Relaxed surfaces of Pd3Au3Al4Zn2 (P-3m1)

Miller indices refer to the conventional cell with roughly a = 4.4 Å, c = 10.8 Å. A slab's termination, or an adsorbate's site, needn't be the most stable one. Unless it was free, the lattice is the bulk crystal's, which may come from another functional.

A (01-14) slab (16 Al, 12 Au, 12 Pd and 8 Zn atoms), relaxed in RPBE:
48
Lattice="4.4572 0 0 0 18.9512 0 0 0 21.3102" pbc="T T F"
Au 2.229 12.675 7.014
Au 2.229 6.305 7.094
Zn 0 11.094 7.109
Zn 0 1.538 7.189
Au 2.229 18.9 7.206
Al 0 7.8 7.313
Al 0 14.078 7.323
Al 0 17.438 7.319
Al 0 4.814 7.401
Pd 2.229 9.328 7.419
Pd 2.229 15.874 7.429
Pd 2.229 3.228 7.457
Al 2.229 11.173 9.262
Al 2.229 1.519 9.381
Zn 2.229 14.014 9.387
Zn 2.229 4.89 9.482
Al 2.229 7.811 9.463
Au 0 9.509 9.461
Au 0 15.733 9.46
Al 2.229 17.411 9.493
Au 0 3.126 9.558
Pd 0 0.005 9.796
Pd 0 6.435 9.824
Pd 0 12.496 9.919
Pd 2.229 9.6 11.392
Pd 2.229 3.14 11.514
Pd 2.229 15.661 11.487
Au 2.229 0.019 11.752
Al 0 4.685 11.817
Au 2.229 12.587 11.849
Al 0 14.285 11.847
Zn 0 17.206 11.829
Al 0 1.626 11.929
Au 2.229 6.363 11.85
Zn 0 8.082 11.924
Al 0 10.923 12.049
Pd 0 6.222 13.881
Pd 0 12.768 13.891
Al 2.229 17.282 13.909
Pd 0 18.869 13.853
Al 2.229 4.658 13.992
Al 2.229 8.018 13.988
Al 2.229 14.296 13.998
Zn 2.229 1.607 14.121
Au 0 3.196 14.104
Zn 2.229 11.002 14.201
Au 0 15.791 14.216
Au 0 9.422 14.296

A (01-14) slab with H added as an adsorbate (32 Al, 24 Au, 1 H, 24 Pd and 16 Zn atoms), relaxed in RPBE with the first 48 atoms held:
97
Lattice="8.9145 0 0 0 18.9512 0 0 0 21.3102" pbc="T T F"
Au 2.229 6.305 5.844
Au 6.686 6.305 5.844
Au 2.229 12.675 5.764
Au 6.686 12.675 5.764
Zn 0 1.538 5.939
Zn 4.457 1.538 5.939
Zn 0 11.094 5.859
Zn 4.457 11.094 5.859
Au 2.229 18.9 5.956
Au 6.686 18.9 5.956
Al 0 7.8 6.063
Al 4.457 7.8 6.063
Al 0 14.078 6.073
Al 4.457 14.078 6.073
Al 0 17.438 6.069
Al 4.457 17.438 6.069
Pd 2.229 3.228 6.207
Pd 6.686 3.228 6.207
Al 0 4.814 6.151
Al 4.457 4.814 6.151
Pd 2.229 9.328 6.169
Pd 6.686 9.328 6.169
Pd 2.229 15.874 6.179
Pd 6.686 15.874 6.179
Al 2.229 11.173 8.012
Al 6.686 11.173 8.012
Al 2.229 1.519 8.131
Al 6.686 1.519 8.131
Zn 2.229 14.014 8.137
Zn 6.686 14.014 8.137
Zn 2.229 4.89 8.232
Zn 6.686 4.89 8.232
Al 2.229 7.811 8.213
Al 6.686 7.811 8.213
Au 0 9.509 8.211
Au 4.457 9.509 8.211
Au 0 15.733 8.21
Au 4.457 15.733 8.21
Al 2.229 17.411 8.243
Al 6.686 17.411 8.243
Au 0 3.126 8.308
Au 4.457 3.126 8.308
Pd 0 0.005 8.546
Pd 4.457 0.005 8.546
Pd 0 6.435 8.574
Pd 4.457 6.435 8.574
Pd 0 12.496 8.669
Pd 4.457 12.496 8.669
Pd 2.227 9.607 10.143
Pd 6.679 9.593 10.145
Pd 6.677 15.642 10.232
Pd 2.23 3.146 10.27
Pd 6.694 3.157 10.263
Pd 2.211 15.685 10.282
Au 2.255 0.014 10.478
Au 6.74 0.049 10.536
Al 0.001 4.684 10.565
Al 4.46 4.682 10.569
Au 2.227 6.345 10.594
Au 6.682 6.359 10.595
Au 2.22 12.598 10.6
Au 6.671 12.577 10.597
Al 4.441 14.285 10.592
Al 8.905 14.269 10.579
Zn 4.482 17.2 10.566
Zn 8.911 17.219 10.586
Al 0.024 1.628 10.699
Al 4.477 1.649 10.673
Zn 0.002 8.094 10.672
Zn 4.447 8.094 10.674
Al 4.45 10.912 10.799
Al 8.907 10.901 10.786
Pd 4.512 18.877 12.546
Pd 4.453 6.246 12.619
Pd 8.909 6.256 12.616
Pd 8.892 12.712 12.627
Pd 4.433 12.759 12.637
Al 6.656 17.264 12.621
Al 2.216 7.998 12.732
Al 6.672 8.001 12.734
Al 6.636 14.244 12.744
Al 2.239 17.346 12.678
Pd 0.004 18.848 12.698
Zn 2.248 1.634 12.793
Al 2.223 4.714 12.771
Al 6.683 4.704 12.751
Al 2.201 14.253 12.766
Zn 6.685 1.624 12.87
Au 4.454 3.224 12.876
Au 8.909 3.225 12.851
Au 8.852 15.71 12.898
Zn 2.212 11.013 12.95
Zn 6.666 11.013 12.958
Au 4.397 15.786 12.983
Au 4.439 9.423 13.059
Au 8.897 9.422 13.063
H 1.298 18.478 13.809

A (01-14) slab with H added as an adsorbate (32 Al, 24 Au, 1 H, 24 Pd and 16 Zn atoms), relaxed in RPBE with the first 48 atoms held:
97
Lattice="8.9145 0 0 0 18.9512 0 0 0 21.3102" pbc="T T F"
Au 2.229 6.305 5.844
Au 6.686 6.305 5.844
Au 2.229 12.675 5.764
Au 6.686 12.675 5.764
Zn 0 1.538 5.939
Zn 4.457 1.538 5.939
Zn 0 11.094 5.859
Zn 4.457 11.094 5.859
Au 2.229 18.9 5.956
Au 6.686 18.9 5.956
Al 0 7.8 6.063
Al 4.457 7.8 6.063
Al 0 14.078 6.073
Al 4.457 14.078 6.073
Al 0 17.438 6.069
Al 4.457 17.438 6.069
Pd 2.229 3.228 6.207
Pd 6.686 3.228 6.207
Al 0 4.814 6.151
Al 4.457 4.814 6.151
Pd 2.229 9.328 6.169
Pd 6.686 9.328 6.169
Pd 2.229 15.874 6.179
Pd 6.686 15.874 6.179
Al 2.229 11.173 8.012
Al 6.686 11.173 8.012
Al 2.229 1.519 8.131
Al 6.686 1.519 8.131
Zn 2.229 14.014 8.137
Zn 6.686 14.014 8.137
Zn 2.229 4.89 8.232
Zn 6.686 4.89 8.232
Al 2.229 7.811 8.213
Al 6.686 7.811 8.213
Au 0 9.509 8.211
Au 4.457 9.509 8.211
Au 0 15.733 8.21
Au 4.457 15.733 8.21
Al 2.229 17.411 8.243
Al 6.686 17.411 8.243
Au 0 3.126 8.308
Au 4.457 3.126 8.308
Pd 0 0.005 8.546
Pd 4.457 0.005 8.546
Pd 0 6.435 8.574
Pd 4.457 6.435 8.574
Pd 0 12.496 8.669
Pd 4.457 12.496 8.669
Pd 2.226 9.591 10.188
Pd 6.667 9.588 10.153
Pd 2.225 15.648 10.243
Pd 6.696 15.659 10.244
Pd 2.231 3.157 10.271
Pd 6.69 3.154 10.272
Au 2.229 0.036 10.494
Au 6.69 0.039 10.493
Al 0.003 4.677 10.575
Al 4.467 4.674 10.565
Au 2.232 6.339 10.587
Au 6.699 6.357 10.593
Au 2.226 12.569 10.595
Au 6.696 12.582 10.619
Al 0.003 14.272 10.617
Al 4.462 14.298 10.573
Zn 0.005 17.2 10.578
Zn 4.458 17.202 10.57
Al 0.005 1.644 10.681
Al 4.459 1.64 10.684
Zn 4.458 8.068 10.67
Zn 8.91 8.097 10.695
Al 8.904 10.891 10.699
Al 4.448 10.903 10.8
Pd 0.016 6.245 12.628
Pd 4.469 6.219 12.621
Pd 4.473 12.79 12.61
Al 2.231 17.313 12.649
Al 6.7 17.308 12.64
Pd 0.004 18.873 12.586
Pd 4.463 18.859 12.587
Al 2.212 7.944 12.734
Pd 8.909 12.632 12.651
Al 2.238 14.276 12.726
Al 6.701 14.283 12.742
Al 2.234 4.676 12.752
Al 6.691 4.679 12.752
Al 6.684 7.957 12.756
Zn 2.233 1.585 12.863
Zn 6.688 1.582 12.868
Au 0.001 3.198 12.87
Au 4.462 3.195 12.868
Zn 6.59 10.947 12.862
Zn 2.368 11.024 12.929
Au 0.016 15.763 12.959
Au 4.465 15.796 12.952
Au 4.431 9.324 13.083
Au 8.875 9.397 13.121
H 0.613 11.119 13.666

A (01-14) slab with H added as an adsorbate (32 Al, 24 Au, 1 H, 24 Pd and 16 Zn atoms), relaxed in RPBE with the first 48 atoms held:
97
Lattice="8.9145 0 0 0 18.9512 0 0 0 21.3102" pbc="T T F"
Au 2.229 6.305 5.844
Au 6.686 6.305 5.844
Au 2.229 12.675 5.764
Au 6.686 12.675 5.764
Zn 0 1.538 5.939
Zn 4.457 1.538 5.939
Zn 0 11.094 5.859
Zn 4.457 11.094 5.859
Au 2.229 18.9 5.956
Au 6.686 18.9 5.956
Al 0 7.8 6.063
Al 4.457 7.8 6.063
Al 0 14.078 6.073
Al 4.457 14.078 6.073
Al 0 17.438 6.069
Al 4.457 17.438 6.069
Pd 2.229 3.228 6.207
Pd 6.686 3.228 6.207
Al 0 4.814 6.151
Al 4.457 4.814 6.151
Pd 2.229 9.328 6.169
Pd 6.686 9.328 6.169
Pd 2.229 15.874 6.179
Pd 6.686 15.874 6.179
Al 2.229 11.173 8.012
Al 6.686 11.173 8.012
Al 2.229 1.519 8.131
Al 6.686 1.519 8.131
Zn 2.229 14.014 8.137
Zn 6.686 14.014 8.137
Zn 2.229 4.89 8.232
Zn 6.686 4.89 8.232
Al 2.229 7.811 8.213
Al 6.686 7.811 8.213
Au 0 9.509 8.211
Au 4.457 9.509 8.211
Au 0 15.733 8.21
Au 4.457 15.733 8.21
Al 2.229 17.411 8.243
Al 6.686 17.411 8.243
Au 0 3.126 8.308
Au 4.457 3.126 8.308
Pd 0 0.005 8.546
Pd 4.457 0.005 8.546
Pd 0 6.435 8.574
Pd 4.457 6.435 8.574
Pd 0 12.496 8.669
Pd 4.457 12.496 8.669
Pd 2.229 9.621 10.139
Pd 6.686 9.585 10.157
Pd 2.229 15.645 10.242
Pd 6.686 15.666 10.242
Pd 2.229 3.126 10.25
Pd 6.686 3.127 10.268
Au 2.229 0.021 10.491
Au 6.686 0.022 10.497
Al 0.018 4.658 10.538
Al 4.44 4.658 10.538
Au 6.686 6.345 10.55
Au 2.229 12.582 10.599
Au 6.686 12.591 10.588
Al 4.461 14.298 10.588
Al 8.911 14.298 10.588
Zn 0.005 17.201 10.577
Zn 4.452 17.201 10.577
Al 0.001 1.615 10.674
Al 4.456 1.615 10.674
Au 2.229 6.433 10.714
Zn 0.018 8.07 10.72
Zn 4.439 8.07 10.72
Al 4.47 10.934 10.762
Al 8.902 10.934 10.762
Pd 4.569 6.117 12.587
Pd 8.803 6.117 12.587
Pd 0.002 12.783 12.627
Pd 4.455 12.783 12.627
Pd 4.459 18.859 12.601
Pd 8.913 18.859 12.601
Al 2.229 4.615 12.682
Al 6.686 4.585 12.718
Al 6.686 8.02 12.668
Al 2.229 14.282 12.74
Al 6.686 14.286 12.746
Al 2.229 17.31 12.655
Al 6.686 17.305 12.654
Zn 2.229 1.524 12.905
Zn 6.686 1.547 12.899
Au 0.017 3.132 12.86
Au 4.44 3.132 12.86
Al 2.229 8.006 12.949
Zn 2.229 11.015 12.915
Au 4.499 9.502 13.008
Au 8.873 9.502 13.008
Zn 6.686 11.125 13.001
Au 0.001 15.792 12.967
Au 4.456 15.792 12.967
H 2.229 7.271 14.398

A (01-14) slab with CO added as an adsorbate (32 Al, 24 Au, 1 C, 1 O, 24 Pd and 16 Zn atoms), relaxed in RPBE with the first 48 atoms held:
98
Lattice="8.9145 0 0 0 18.9512 0 0 0 21.3102" pbc="T T F"
Au 2.229 6.305 5.844
Au 6.686 6.305 5.844
Au 2.229 12.675 5.764
Au 6.686 12.675 5.764
Zn 0 1.538 5.939
Zn 4.457 1.538 5.939
Zn 0 11.094 5.859
Zn 4.457 11.094 5.859
Au 2.229 18.9 5.956
Au 6.686 18.9 5.956
Al 0 7.8 6.063
Al 4.457 7.8 6.063
Al 0 14.078 6.073
Al 4.457 14.078 6.073
Al 0 17.438 6.069
Al 4.457 17.438 6.069
Pd 2.229 3.228 6.207
Pd 6.686 3.228 6.207
Al 0 4.814 6.151
Al 4.457 4.814 6.151
Pd 2.229 9.328 6.169
Pd 6.686 9.328 6.169
Pd 2.229 15.874 6.179
Pd 6.686 15.874 6.179
Al 2.229 11.173 8.012
Al 6.686 11.173 8.012
Al 2.229 1.519 8.131
Al 6.686 1.519 8.131
Zn 2.229 14.014 8.137
Zn 6.686 14.014 8.137
Zn 2.229 4.89 8.232
Zn 6.686 4.89 8.232
Al 2.229 7.811 8.213
Al 6.686 7.811 8.213
Au 0 9.509 8.211
Au 4.457 9.509 8.211
Au 0 15.733 8.21
Au 4.457 15.733 8.21
Al 2.229 17.411 8.243
Al 6.686 17.411 8.243
Au 0 3.126 8.308
Au 4.457 3.126 8.308
Pd 0 0.005 8.546
Pd 4.457 0.005 8.546
Pd 0 6.435 8.574
Pd 4.457 6.435 8.574
Pd 0 12.496 8.669
Pd 4.457 12.496 8.669
Pd 2.227 9.572 10.134
Pd 6.687 9.572 10.134
Pd 2.229 3.147 10.244
Pd 6.686 3.147 10.244
Pd 2.232 15.648 10.247
Pd 6.683 15.648 10.247
Au 2.235 0.035 10.493
Au 6.68 0.035 10.493
Al 4.457 4.654 10.542
Al 0 1.602 10.642
Al 0 4.679 10.598
Au 2.232 12.558 10.598
Au 6.683 12.558 10.598
Al 0 14.293 10.58
Al 4.457 14.289 10.585
Zn 0 17.2 10.567
Zn 4.457 17.203 10.572
Al 4.457 1.63 10.683
Au 2.162 6.36 10.704
Au 6.753 6.36 10.704
Zn 4.457 8.065 10.715
Zn 0 8.069 10.755
Al 0 10.929 10.756
Al 4.457 10.902 10.787
Pd 4.457 6.113 12.58
Al 2.254 8.224 12.611
Al 6.661 8.224 12.611
Pd 0 12.804 12.633
Pd 4.457 12.78 12.632
Pd 0 18.846 12.596
Pd 4.457 18.852 12.603
Al 2.258 4.531 12.675
Al 6.657 4.531 12.675
Al 2.229 14.287 12.737
Al 6.686 14.287 12.737
Al 2.229 17.315 12.655
Al 6.685 17.315 12.655
Au 0 3.047 12.831
Zn 2.238 1.498 12.932
Zn 6.676 1.498 12.932
Au 4.457 3.09 12.923
Pd 0 6.046 12.923
Au 0 9.624 13.04
Au 0 15.799 12.955
Au 4.457 15.792 12.956
Au 4.457 9.557 13.118
Zn 2.243 11.16 13.06
Zn 6.671 11.16 13.06
C 0 6.37 14.87
O 0 6.406 16.022

A (01-14) slab with CO added as an adsorbate (32 Al, 24 Au, 1 C, 1 O, 24 Pd and 16 Zn atoms), relaxed in RPBE with the first 48 atoms held:
98
Lattice="8.9145 0 0 0 18.9512 0 0 0 21.3102" pbc="T T F"
Au 2.229 6.305 5.844
Au 6.686 6.305 5.844
Au 2.229 12.675 5.764
Au 6.686 12.675 5.764
Zn 0 1.538 5.939
Zn 4.457 1.538 5.939
Zn 0 11.094 5.859
Zn 4.457 11.094 5.859
Au 2.229 18.9 5.956
Au 6.686 18.9 5.956
Al 0 7.8 6.063
Al 4.457 7.8 6.063
Al 0 14.078 6.073
Al 4.457 14.078 6.073
Al 0 17.438 6.069
Al 4.457 17.438 6.069
Pd 2.229 3.228 6.207
Pd 6.686 3.228 6.207
Al 0 4.814 6.151
Al 4.457 4.814 6.151
Pd 2.229 9.328 6.169
Pd 6.686 9.328 6.169
Pd 2.229 15.874 6.179
Pd 6.686 15.874 6.179
Al 2.229 11.173 8.012
Al 6.686 11.173 8.012
Al 2.229 1.519 8.131
Al 6.686 1.519 8.131
Zn 2.229 14.014 8.137
Zn 6.686 14.014 8.137
Zn 2.229 4.89 8.232
Zn 6.686 4.89 8.232
Al 2.229 7.811 8.213
Al 6.686 7.811 8.213
Au 0 9.509 8.211
Au 4.457 9.509 8.211
Au 0 15.733 8.21
Au 4.457 15.733 8.21
Al 2.229 17.411 8.243
Al 6.686 17.411 8.243
Au 0 3.126 8.308
Au 4.457 3.126 8.308
Pd 0 0.005 8.546
Pd 4.457 0.005 8.546
Pd 0 6.435 8.574
Pd 4.457 6.435 8.574
Pd 0 12.496 8.669
Pd 4.457 12.496 8.669
Pd 2.228 9.609 10.138
Pd 2.233 3.145 10.248
Pd 6.683 9.58 10.15
Pd 2.229 15.649 10.246
Pd 6.69 15.659 10.245
Pd 6.672 3.135 10.27
Au 2.227 0.038 10.496
Au 6.685 0.029 10.497
Al 0.001 4.656 10.544
Al 4.449 4.697 10.576
Au 6.679 6.316 10.6
Au 2.229 12.574 10.604
Au 6.696 12.577 10.594
Al 0.001 14.291 10.591
Al 4.462 14.289 10.588
Zn 0.005 17.201 10.576
Zn 4.453 17.194 10.568
Al 4.454 1.622 10.684
Al 8.911 1.625 10.675
Au 2.259 6.404 10.66
Zn 4.45 8.068 10.718
Zn 8.909 8.088 10.674
Al 4.47 10.936 10.746
Al 8.91 10.914 10.79
Al 2.183 4.57 12.63
Pd 8.901 6.199 12.569
Pd 0.014 12.767 12.633
Pd 4.465 12.776 12.63
Al 2.227 17.301 12.646
Pd 4.452 18.836 12.593
Pd 0.002 18.86 12.597
Al 6.699 8.03 12.691
Al 2.233 14.279 12.745
Al 6.693 14.274 12.746
Al 6.687 17.304 12.651
Au 4.455 3.189 12.838
Al 6.706 4.648 12.764
Pd 4.575 6.241 12.774
Al 2.197 7.978 12.835
Zn 2.234 1.546 12.893
Zn 6.664 1.539 12.892
Au 8.883 3.132 12.874
Zn 2.222 11.027 12.948
Au 4.5 9.549 12.991
Zn 6.728 11.094 12.994
Au -0.001 15.787 12.966
Au 4.461 15.781 12.96
Au 8.911 9.445 13.074
C 3.152 6.859 14.363
O 3.29 6.643 15.51

A (01-14) slab (32 Al, 24 Au, 24 Pd and 16 Zn atoms), relaxed in RPBE with the first 48 atoms held:
96
Lattice="8.9145 0 0 0 18.9512 0 0 0 21.3102" pbc="T T F"
Au 2.229 6.305 5.844
Au 6.686 6.305 5.844
Au 2.229 12.675 5.764
Au 6.686 12.675 5.764
Zn 0 1.538 5.939
Zn 4.457 1.538 5.939
Zn 0 11.094 5.859
Zn 4.457 11.094 5.859
Au 2.229 18.9 5.956
Au 6.686 18.9 5.956
Al 0 7.8 6.063
Al 4.457 7.8 6.063
Al 0 14.078 6.073
Al 4.457 14.078 6.073
Al 0 17.438 6.069
Al 4.457 17.438 6.069
Pd 2.229 3.228 6.207
Pd 6.686 3.228 6.207
Al 0 4.814 6.151
Al 4.457 4.814 6.151
Pd 2.229 9.328 6.169
Pd 6.686 9.328 6.169
Pd 2.229 15.874 6.179
Pd 6.686 15.874 6.179
Al 2.229 11.173 8.012
Al 6.686 11.173 8.012
Al 2.229 1.519 8.131
Al 6.686 1.519 8.131
Zn 2.229 14.014 8.137
Zn 6.686 14.014 8.137
Zn 2.229 4.89 8.232
Zn 6.686 4.89 8.232
Al 2.229 7.811 8.213
Al 6.686 7.811 8.213
Au 0 9.509 8.211
Au 4.457 9.509 8.211
Au 0 15.733 8.21
Au 4.457 15.733 8.21
Al 2.229 17.411 8.243
Al 6.686 17.411 8.243
Au 0 3.126 8.308
Au 4.457 3.126 8.308
Pd 0 0.005 8.546
Pd 4.457 0.005 8.546
Pd 0 6.435 8.574
Pd 4.457 6.435 8.574
Pd 0 12.496 8.669
Pd 4.457 12.496 8.669
Pd 2.228 9.6 10.145
Pd 6.687 9.6 10.145
Pd 2.228 15.656 10.245
Pd 6.686 15.656 10.245
Pd 2.231 3.151 10.267
Pd 6.683 3.151 10.267
Au 2.229 0.035 10.494
Au 6.685 0.035 10.494
Al 0 4.677 10.566
Al 4.457 4.68 10.568
Au 2.228 6.358 10.595
Au 6.687 6.358 10.595
Au 2.229 12.582 10.599
Au 6.686 12.582 10.599
Al 0 14.288 10.593
Al 4.457 14.287 10.594
Zn 0 17.204 10.572
Zn 4.457 17.201 10.57
Al 0 1.64 10.679
Al 4.457 1.64 10.683
Zn 0 8.094 10.676
Zn 4.457 8.095 10.675
Al 0 10.911 10.805
Al 4.457 10.911 10.804
Pd 0 6.233 12.614
Pd 4.457 6.243 12.615
Pd 0 12.764 12.633
Pd 4.457 12.761 12.633
Al 2.229 17.309 12.646
Al 6.686 17.309 12.646
Pd 0 18.87 12.585
Pd 4.457 18.862 12.583
Al 2.229 4.687 12.748
Al 6.686 4.687 12.748
Al 2.229 7.992 12.737
Al 6.686 7.992 12.737
Al 2.229 14.272 12.745
Al 6.686 14.272 12.745
Zn 2.23 1.586 12.862
Zn 6.685 1.586 12.862
Au 0 3.201 12.857
Au 4.457 3.205 12.861
Zn 2.228 11.016 12.947
Zn 6.687 11.016 12.947
Au 0 15.789 12.957
Au 4.457 15.787 12.957
Au 0 9.418 13.063
Au 4.457 9.421 13.062
